Relaxed structures: SrCa11

One point defect at a time was put into SrCa11: Ca vacancy (site 2 of 5); Ca vacancy (site 3 of 5). The perfect cell has 24 atoms. Its lattice was held, and the atoms relaxed.

A neutral Ca vacancy (site 2 of 5) in SrCa11 (P4/mmm), 24-atom cell, relaxed in r2SCAN (VASP):
{"group": "Fmmm", "cell": {"a": 11.263, "b": 11.263, "c": 33.557}, "sites": [["Ca", "4b", 0, 0, 0.5], ["Ca", "8c", 0, 0.25, 0.25], ["Ca", "8e", 0.25, 0.25, 0], ["Ca", "8i", 0, 0, 0.1639], ["Ca", "8i", 0, 0, 0.3371], ["Ca", "16j", 0.25, 0.25, 0.1622], ["Ca", "16m", 0, 0.2496, 0.0805], ["Ca", "16n", 0.25, 0, 0.4191], ["Sr", "8d", 0.25, 0, 0.25]]}

A neutral Ca vacancy (site 2 of 5) in SrCa11 (P4/mmm), 24-atom cell, relaxed in PBEsol (VASP):
{"group": "Fmmm", "cell": {"a": 11.025, "b": 11.025, "c": 32.796}, "sites": [["Ca", "4b", 0, 0, 0.5], ["Ca", "8c", 0, 0.25, 0.25], ["Ca", "8e", 0.25, 0.25, 0], ["Ca", "8i", 0, 0, 0.1641], ["Ca", "8i", 0, 0, 0.3371], ["Ca", "16j", 0.25, 0.25, 0.1623], ["Ca", "16m", 0, 0.2492, 0.0805], ["Ca", "16n", 0.2494, 0, 0.0806], ["Sr", "8d", 0.25, 0, 0.25]]}

A neutral Ca vacancy (site 3 of 5) in SrCa11 (P4/mmm), 24-atom cell, relaxed in r2SCAN (VASP):
{"group": "I4mm", "cell": {"a": 7.964, "c": 33.557}, "sites": [["Ca", "2a", 0, 0, 0.3322], ["Ca", "2a", 0, 0, 0.6681], ["Ca", "2a", 0, 0, 0.8314], ["Ca", "4b", 0, 0.5, 0.0015], ["Ca", "4b", 0, 0.5, 0.1684], ["Ca", "4b", 0, 0.5, 0.3302], ["Ca", "8c", 0.2498, 0.2498, 0.249], ["Ca", "8c", 0.2499, 0.2499, 0.4135], ["Ca", "8c", 0.25, 0.25, 0.5874], ["Sr", "2a", 0, 0, 0.5004], ["Sr", "2a", 0, 0, 0.9996]]}

A neutral Ca vacancy (site 3 of 5) in SrCa11 (P4/mmm), 24-atom cell, relaxed in PBEsol (VASP):
{"group": "I4mm", "cell": {"a": 7.796, "c": 32.796}, "sites": [["Ca", "2a", 0, 0, 0.3322], ["Ca", "2a", 0, 0, 0.6682], ["Ca", "2a", 0, 0, 0.8311], ["Ca", "4b", 0, 0.5, 0.0015], ["Ca", "4b", 0, 0.5, 0.1683], ["Ca", "4b", 0, 0.5, 0.3304], ["Ca", "8c", 0.2492, 0.2492, 0.2488], ["Ca", "8c", 0.2496, 0.2496, 0.0875], ["Ca", "8c", 0.25, 0.25, 0.4137], ["Sr", "2a", 0, 0, 0.5006], ["Sr", "2a", 0, 0, 0.9996]]}
